Relaxed surfaces of TeO2 (Pbca)

Miller indices refer to the conventional cell with roughly a = 12.4 Å, b = 5.5 Å, c = 5.6 Å. A slab's termination, or an adsorbate's site, needn't be the most stable one. Unless it was free, the lattice is the bulk crystal's, which may come from another functional.

A (100) slab (16 O and 8 Te atoms), relaxed in r2SCAN:
24
Lattice="5.501 0 0 0 5.6158 0 0 0 24.5004" pbc="T T F"
O 3.896 0.456 7.173
O 4.355 3.264 7.173
Te 2.918 2.138 7.726
Te 5.334 4.946 7.726
O 0.743 0.956 8.8
O 2.007 3.764 8.8
O 3.474 1.848 9.516
O 4.777 4.656 9.516
Te 0.15 0.682 10.584
Te 2.6 3.49 10.584
O 1.192 2.344 11.184
O 1.558 5.151 11.184
O 3.943 2.344 13.316
O 4.309 5.151 13.316
Te 2.901 0.682 13.916
Te 5.351 3.49 13.916
O 0.724 1.848 14.984
O 2.027 4.656 14.984
O 3.494 0.956 15.701
O 4.758 3.764 15.701
Te 0.167 2.138 16.774
Te 2.583 4.946 16.774
O 1.146 0.456 17.327
O 1.605 3.264 17.327

A (610) slab (96 O and 48 Te atoms), relaxed in r2SCAN:
144
Lattice="5.6158 0 0 0 35.2486 0 0 0 26.866" pbc="T T F"
O 2.439 0.218 7.189
O 0.369 17.843 7.189
Te 0.737 1.319 7.326
Te 2.07 18.944 7.326
O 3.178 17.314 7.375
O 5.246 34.939 7.375
O 1.829 3.272 7.586
O 0.979 20.897 7.586
O 4.703 2.4 8.111
Te 4.855 16.657 8.144
O 3.72 20.024 8.111
Te 3.569 34.281 8.144
Te 2.025 4.372 9.041
O 0.405 12.584 9.005
Te 0.783 21.997 9.041
O 2.403 30.208 9.005
O 3.215 12.176 9.15
Te 2.081 13.71 9.214
O 5.209 29.8 9.15
Te 0.727 31.335 9.214
O 0.983 1.233 9.256
O 1.825 18.857 9.256
O 0.871 16.088 9.535
O 1.937 33.712 9.535
O 3.836 0.146 9.697
O 4.588 17.77 9.697
O 3.7 14.915 9.935
O 4.723 32.539 9.935
Te 4.947 2.235 9.957
Te 4.89 11.418 9.994
Te 3.477 19.859 9.957
Te 3.534 29.042 9.994
O 0.465 3.924 10.067
O 2.342 21.548 10.067
O 3.237 3.464 10.166
O 5.187 21.088 10.166
O 0.483 7.175 10.957
Te 0.651 17.216 11.019
O 2.325 24.799 10.957
Te 2.157 34.841 11.019
O 3.269 6.862 11.1
Te 2.117 8.381 11.118
O 1.791 13.748 11.09
O 5.154 24.487 11.1
Te 0.691 26.006 11.118
O 1.017 31.372 11.09
O 0.904 10.886 11.303
O 1.904 28.51 11.303
O 4.599 12.514 11.513
O 3.825 30.138 11.513
O 3.727 9.632 11.768
Te 3.444 14.915 11.814
O 4.697 27.256 11.768
Te 4.98 32.539 11.814
O 2.291 16.444 11.941
O 0.516 34.068 11.941
Te 4.938 6.121 12.046
O 5.088 16.111 12.047
Te 3.486 23.745 12.046
O 3.336 33.736 12.047
Te 0.65 12.036 12.79
Te 2.158 29.66 12.79
O 0.495 2.117 13.032
O 1.814 8.521 12.979
O 2.313 19.741 13.032
O 0.994 26.145 12.979
O 3.301 1.764 13.17
Te 2.151 3.292 13.216
O 5.123 19.389 13.17
Te 0.657 20.916 13.216
O 0.951 5.683 13.393
O 1.857 23.307 13.393
O 4.665 7.344 13.473
O 3.759 24.968 13.473
Te 3.465 9.735 13.65
Te 4.959 27.359 13.65
O 2.315 11.262 13.696
O 0.493 28.886 13.696
O 5.121 10.909 13.834
O 3.303 28.534 13.834
O 3.802 4.506 13.887
O 4.622 22.13 13.887
Te 4.966 0.99 14.076
Te 3.457 18.615 14.076
Te 0.678 6.906 14.82
O 2.28 14.539 14.819
Te 2.13 24.53 14.82
O 0.528 32.164 14.819
O 5.099 14.207 14.925
O 3.324 31.831 14.925
O 1.889 3.394 15.098
Te 0.636 15.736 15.052
O 0.919 21.019 15.098
Te 2.172 33.36 15.052
O 1.017 0.513 15.353
O 1.791 18.137 15.353
O 4.712 2.14 15.563
O 3.712 19.765 15.563
Te 3.499 4.645 15.748
Te 4.925 22.269 15.748
O 2.347 6.164 15.767
Te 3.459 13.434 15.847
O 4.598 16.903 15.776
O 0.461 23.788 15.767
Te 4.965 31.059 15.847
O 3.825 34.527 15.776
O 5.133 5.852 15.909
O 3.291 23.476 15.909
O 2.379 9.563 16.7
O 0.429 27.187 16.7
O 5.15 9.103 16.799
O 3.273 26.727 16.799
Te 0.726 1.609 16.872
Te 0.669 10.792 16.909
O 0.893 15.736 16.931
Te 2.082 19.233 16.872
Te 2.139 28.416 16.909
O 1.915 33.36 16.931
O 1.78 12.881 17.169
O 1.028 30.505 17.169
O 3.678 14.563 17.331
O 4.745 32.187 17.331
O 4.632 11.794 17.61
O 3.791 29.418 17.61
O 2.401 0.851 17.716
Te 4.889 16.94 17.652
O 0.407 18.475 17.716
Te 3.535 34.565 17.652
Te 3.59 8.654 17.825
Te 4.833 26.278 17.825
O 5.211 0.442 17.861
O 3.213 18.067 17.861
Te 2.047 13.994 18.722
Te 0.761 31.618 18.722
O 0.912 10.626 18.755
O 1.896 28.251 18.755
O 3.787 9.754 19.28
O 4.637 27.378 19.28
Te 4.878 11.707 19.54
O 0.37 13.336 19.491
Te 3.545 29.331 19.54
O 2.438 30.961 19.491
O 3.177 12.808 19.677
O 5.247 30.432 19.677
